Relaxed surfaces of HgBeTe2 (I-42d)

Miller indices refer to the conventional cell with roughly a = 6.2 Å, c = 11.9 Å. A slab's termination, or an adsorbate's site, needn't be the most stable one. Unless it was free, the lattice is the bulk crystal's, which may come from another functional.

A (102) slab (10 Be, 10 Hg and 20 Te atoms), relaxed in r2SCAN+D3(BJ):
40
Lattice="6.1238 0 0 0 16.9983 0 0 0 23.1989" pbc="T T F"
Te 4.662 2.457 6.928
Te 4.909 6.36 7.134
Te 4.237 14.842 7.18
Te 4.474 10.26 7.408
Hg 5.768 0.08 7.773
Be 5.809 4.304 7.874
Hg 5.781 12.659 7.857
Be 5.817 8.388 7.961
Te 1.602 8.597 9.331
Hg 3.262 2.065 9.35
Hg 3.236 6.286 9.402
Be 3.139 10.506 9.43
Te 1.954 12.651 9.418
Be 3.186 14.784 9.371
Te 1.343 4.171 9.556
Te 1.674 16.718 9.63
Te 4.669 14.962 11.353
Hg 0.069 12.591 11.518
Be 0.131 16.848 11.531
Te 5.008 1.962 11.599
Te 4.326 10.461 11.599
Be 0.131 4.074 11.668
Hg 0.069 8.332 11.681
Te 4.669 5.96 11.846
Te 1.674 4.204 13.569
Te 1.343 16.752 13.642
Hg 3.262 1.859 13.849
Be 3.186 6.139 13.828
Te 1.954 8.272 13.781
Be 3.139 10.417 13.769
Hg 3.236 14.636 13.797
Te 1.602 12.325 13.868
Be 5.817 12.534 15.238
Hg 5.781 8.263 15.342
Be 5.809 16.618 15.325
Hg 5.768 3.845 15.425
Te 4.474 10.662 15.791
Te 4.237 6.08 16.019
Te 4.909 14.562 16.065
Te 4.662 1.467 16.271

A (110) slab (6 Be, 6 Hg and 12 Te atoms), relaxed in r2SCAN+D3(BJ):
24
Lattice="7.3133 0 0 -2.1856 6.9791 0 0 0 25.5403" pbc="T T F"
Te 2.837 6.264 6.913
Te -0.175 2.465 7.378
Hg 2.258 3.711 7.824
Be 7.004 0.131 7.893
Te -1.037 5.905 9.314
Be -1.032 3.445 9.448
Hg 1.624 6.921 9.373
Te 3.971 2.726 9.813
Te 0.306 2.763 11.421
Be 2.645 3.438 11.742
Te 2.593 5.888 11.847
Hg -2.105 6.947 11.751
Te 3.686 2.398 13.693
Hg -1.012 3.457 13.789
Be 1.552 6.928 13.798
Te -0.786 6.253 14.12
Te 2.878 6.215 15.727
Be -2.124 6.935 16.092
Te 0.056 2.416 16.226
Hg 2.717 3.432 16.167
Be 5.911 3.62 17.647
Hg 3.351 0.221 17.717
Te -1.267 5.955 18.162
Te 3.93 2.775 18.627

A (103) slab (16 Be, 16 Hg and 32 Te atoms), relaxed in r2SCAN+D3(BJ) with the first 22 atoms held:
64
Lattice="11.3352 0 0 3.3084 11.7923 0 0 0 27.4877" pbc="T T F"
Be 11.796 3.051 11.677
Be 13.45 8.947 11.677
Te 2.794 3.652 12.09
Te 4.449 9.548 12.09
Be 4.474 1.925 12.504
Be 6.129 7.821 12.504
Te 6.634 2.909 13.091
Te 8.288 8.805 13.091
Hg 8.488 0.799 13.33
Hg 10.142 6.695 13.33
Te 10.995 2.02 13.744
Te 12.649 7.916 13.744
Hg 2.82 5.569 14.157
Hg 4.474 11.465 14.157
Te 3.847 0.511 14.397
Te 5.501 6.407 14.397
Be 6.834 4.443 14.984
Be 8.488 10.339 14.984
Te 9.167 5.044 15.397
Te 10.821 10.941 15.397
Be 10.847 3.317 15.811
Be 12.501 9.213 15.811
Te 12.472 11.048 6.975
Te 4.22 3.763 7.617
Te 6.043 9.584 7.627
Hg 3.344 9.751 7.555
Hg 1.959 2.65 8.388
Te 7.816 2.43 8.462
Te 9.473 8.221 8.564
Be 5.521 2.167 8.836
Be 7.153 7.928 8.919
Be 9.148 0.458 8.988
Te 13.251 7.565 9.647
Be 10.989 6.838 9.738
Te 11.459 1.401 9.835
Hg 3.621 5.411 10.003
Hg 5.476 11.093 9.976
Te 4.666 0.619 10.452
Te 6.243 6.448 10.504
Hg 7.738 4.006 10.734
Hg 9.499 9.969 10.779
Te 10.411 4.982 11.087
Te 12.115 10.95 11.091
Te 1.702 4.255 16.405
Te 3.343 10.232 16.397
Hg 5.082 8.04 16.696
Hg 3.465 2.024 16.755
Te 6.004 3.383 17
Te 7.665 9.258 17.013
Hg 7.497 0.98 17.532
Hg 9.337 6.986 17.479
Te 10.306 1.747 17.676
Be 2.168 6.142 17.758
Te 11.929 7.921 17.836
Be 3.768 11.482 18.506
Be 6.006 5.156 18.575
Be 7.735 10.988 18.63
Te 4.17 6.575 18.938
Te 2.625 0.665 19.003
Hg 9.308 3.76 19.088
Te 7.914 5.875 19.833
Hg 11.945 10.462 19.927
Te 9.581 11.774 19.891
Te 3.166 10.467 20.527

A (114) slab (10 Be, 10 Hg and 20 Te atoms), relaxed in r2SCAN+D3(BJ) with the first 12 atoms held:
40
Lattice="8.6603 0 0 4.3302 10.4755 0 0 0 26.441" pbc="T T F"
Te 1.938 2.411 11.874
Hg 6.495 10.079 12.002
Be 10.825 10.079 12.002
Te 6.723 2.035 12.13
Te 4.558 5.859 13.093
Hg 4.33 3.052 13.22
Be 8.66 3.052 13.22
Te 8.433 5.483 13.348
Te 10.598 9.306 14.311
Be 6.495 6.5 14.439
Hg 10.825 6.5 14.439
Te 6.723 8.93 14.567
Te 6.901 9.355 6.983
Te 8.977 2.648 8.022
Be 6.633 7.503 8.192
Te 4.111 2.249 8.252
Hg 0.473 0.04 8.717
Be 8.219 10.44 8.668
Hg 6.572 2.689 9.387
Te 2.469 5.639 9.401
Be 2.21 3.219 9.547
Te 6.318 5.795 9.57
Be 4.28 6.515 10.743
Te 8.893 9.368 10.668
Hg 8.903 6.461 10.754
Te 4.096 8.993 10.892
Te 8.946 2.172 15.501
Be 8.649 9.946 15.709
Te 4.01 1.914 15.798
Hg 4.295 9.771 15.837
Hg 6.478 2.916 16.327
Te 6.407 5.702 16.775
Te 2.43 5.342 17.024
Be 2.081 2.895 17.095
Be 4.368 6.632 17.537
Hg 8.867 6.877 17.611
Te 8.93 9.511 18.077
Te 4.035 8.737 18.432
Hg 6.34 10.316 18.716
Te 1.655 2.438 19.325

A (103) slab (16 Be, 16 Hg and 32 Te atoms), relaxed in r2SCAN+D3(BJ):
64
Lattice="6.1238 0 0 0 21.8276 0 0 0 27.4877" pbc="T T F"
Te 2.031 6.799 7.01
Te 1.243 10.68 7.857
Te 4.517 21.743 7.907
Be 2.617 8.757 8.093
Te 4.067 4.325 8.498
Hg 6.024 6.301 8.591
Te 0.979 15.106 8.573
Be 0.077 20.528 8.643
Hg 2.634 12.783 8.866
Hg 5.873 2.373 9.026
Te 4.585 8.698 9.427
Te 1.88 19.469 9.447
Hg 2.895 16.474 9.766
Be 6.085 10.526 9.925
Be 3.258 21.452 9.987
Te 2.009 1.676 10.469
Te 4.895 12.623 10.455
Be 3.147 3.887 10.734
Be 0.052 14.688 10.817
Te 1.455 5.559 11.266
Hg 3.046 7.783 11.562
Te 4.823 16.606 11.59
Hg 0.263 19.153 11.77
Te 1.228 10.002 12
Te 4.395 21.03 12.122
Hg 3.075 12.004 12.549
Hg 0.153 1.317 12.592
Te 4.665 3.617 12.689
Te 1.615 14.453 12.721
Be 0.13 5.392 13.273
Be 3.131 16.272 13.403
Te 4.994 7.475 13.652
Te 1.932 18.366 13.836
Be 0.069 9.569 14.085
Be 3.192 20.449 14.214
Te 1.603 0.396 14.799
Te 4.677 11.389 14.767
Hg 3.215 2.697 14.895
Hg 0.013 13.837 14.938
Te 1.333 4.811 15.366
Te 4.29 15.839 15.488
Hg 3.325 6.688 15.718
Te 1.761 9.235 15.897
Hg 6.108 18.058 15.926
Te 4.516 20.282 16.222
Be 3.114 11.153 16.671
Be 0.085 0.126 16.753
Te 5.071 2.338 17.019
Te 1.833 13.218 17.032
Be 0.196 4.39 17.5
Be 3.024 15.315 17.563
Hg 5.957 9.367 17.722
Te 4.942 6.372 18.041
Te 1.523 17.143 18.06
Hg 2.811 1.64 18.461
Hg 5.695 13.059 18.622
Be 3.139 5.314 18.844
Te 4.041 10.735 18.915
Hg 2.962 19.541 18.896
Te 1.006 21.516 18.99
Be 5.679 17.084 19.395
Te 1.456 4.098 19.58
Te 4.305 15.161 19.631
Te 5.093 19.042 20.477

A (001) slab (6 Be, 6 Hg and 12 Te atoms), relaxed in r2SCAN+D3(BJ):
24
Lattice="6.1238 0 0 0 6.1238 0 0 0 31.9408" pbc="T T F"
Te 2.331 1.586 6.893
Hg 0.2 1.992 8.381
Be 2.736 0.391 8.85
Te 1.293 4.901 9.878
Te 4.483 1.298 10.222
Be 6.121 0.015 11.548
Hg 2.916 3.421 11.547
Te 1.242 1.581 12.982
Te 4.918 4.65 13.055
Hg 3.039 0.057 14.513
Be 0.004 3.067 14.483
Te 4.593 1.889 15.97
Te 1.531 4.296 15.97
Hg 0.022 0.057 17.428
Be 3.058 3.067 17.458
Te 4.268 4.65 18.885
Te 1.82 1.581 18.959
Be 3.065 0.015 20.393
Hg 0.146 3.421 20.394
Te 4.703 1.298 21.718
Te 1.769 4.901 22.063
Be 0.325 0.391 23.091
Hg 2.862 1.992 23.56
Te 0.731 1.586 25.048

A (110) slab (10 Be, 10 Hg and 20 Te atoms), relaxed in r2SCAN+D3(BJ) with the first 16 atoms held:
40
Lattice="7.3133 0 0 -2.1856 6.9791 0 0 0 34.2006" pbc="T T F"
Te 3.617 2.434 13.625
Be 3.657 0 13.853
Hg -1.093 3.49 13.853
Te -0.864 6.29 14.08
Te 2.793 6.29 15.79
Be 0 0 16.018
Hg 2.564 3.49 16.018
Te -0.04 2.434 16.245
Te -1.133 5.923 17.955
Hg 3.657 0 18.183
Be -1.093 3.49 18.183
Te 3.886 2.8 18.41
Te 0.229 2.8 20.121
Hg 0 0 20.348
Be 2.564 3.49 20.348
Te 2.524 5.923 20.575
Te 2.744 6.335 6.929
Te -0.259 2.521 7.374
Hg 2.168 3.772 7.803
Be 6.926 0.187 7.888
Te -1.114 5.954 9.302
Be 6.196 3.494 9.448
Hg 1.549 6.97 9.408
Te 3.879 2.783 9.783
Te 0.206 2.823 11.433
Hg 7.3 0.03 11.714
Be 2.552 3.485 11.707
Te 2.514 5.931 11.885
Te 3.607 2.442 22.316
Hg 6.208 3.52 22.487
Be 1.46 6.975 22.493
Te -0.887 6.312 22.768
Te 2.786 6.273 24.417
Be 7.289 0.004 24.753
Hg 2.642 3.48 24.793
Te -0.021 2.465 24.899
Be 5.833 3.676 26.313
Hg 3.261 0.282 26.398
Te -1.352 6.01 26.827
Te 3.837 2.846 27.271

A (102) slab (16 Be, 16 Hg and 32 Te atoms), relaxed in r2SCAN+D3(BJ) with the first 18 atoms held:
64
Lattice="6.1238 0 0 0 16.9983 0 0 0 29.5686" pbc="T T F"
Te 4.593 5.98 11.822
Te 1.531 4.237 13.5
Hg 3.062 1.881 13.723
Be 3.062 6.13 13.723
Te 1.853 8.255 13.723
Be 3.062 10.38 13.723
Hg 3.062 14.629 13.723
Te 1.209 16.754 13.723
Te 1.531 12.273 13.946
Te 4.593 10.53 15.623
Hg 0 3.924 15.846
Te 4.271 6.049 15.846
Hg 0 8.174 15.846
Be 0 12.423 15.846
Te 4.914 14.548 15.846
Be 0 16.673 15.846
Te 4.593 1.568 16.069
Te 1.531 16.823 17.746
Te 4.583 2.443 6.921
Te 4.809 6.369 7.12
Te 4.149 14.853 7.199
Te 4.382 10.279 7.397
Hg 5.692 0.079 7.818
Be 5.713 4.311 7.853
Be 5.719 8.398 7.945
Hg 5.69 12.669 7.888
Hg 3.162 2.059 9.327
Te 1.506 8.609 9.309
Hg 3.137 6.299 9.392
Be 3.037 10.52 9.408
Be 3.097 14.785 9.385
Te 1.251 4.174 9.529
Te 1.853 12.661 9.461
Te 1.583 16.716 9.695
Te 4.586 14.948 11.359
Te 4.908 1.965 11.586
Be 0.004 4.08 11.624
Te 4.238 10.475 11.576
Hg 0.001 12.591 11.613
Be 0.015 16.847 11.596
Hg 6.087 8.358 11.659
Be 3.066 1.725 17.944
Hg 3.025 14.445 17.909
Te 1.846 3.84 17.982
Be 3.076 5.956 17.973
Hg 3.063 10.212 17.956
Te 1.176 12.328 17.993
Te 1.524 7.855 18.21
Te 4.645 6.088 19.874
Te 4.313 1.63 20.039
Te 4.915 10.142 20.108
Hg 0.1 3.746 20.241
Be 0.035 8.018 20.184
Be 6.099 12.283 20.161
Hg 0.076 16.504 20.177
Te 4.568 14.194 20.26
Be 2.657 14.405 21.623
Be 2.652 1.494 21.716
Hg 2.628 10.134 21.68
Hg 2.63 5.726 21.751
Te 1.32 12.524 22.172
Te 1.087 7.95 22.37
Te 1.747 16.435 22.449
Te 1.522 3.362 22.648
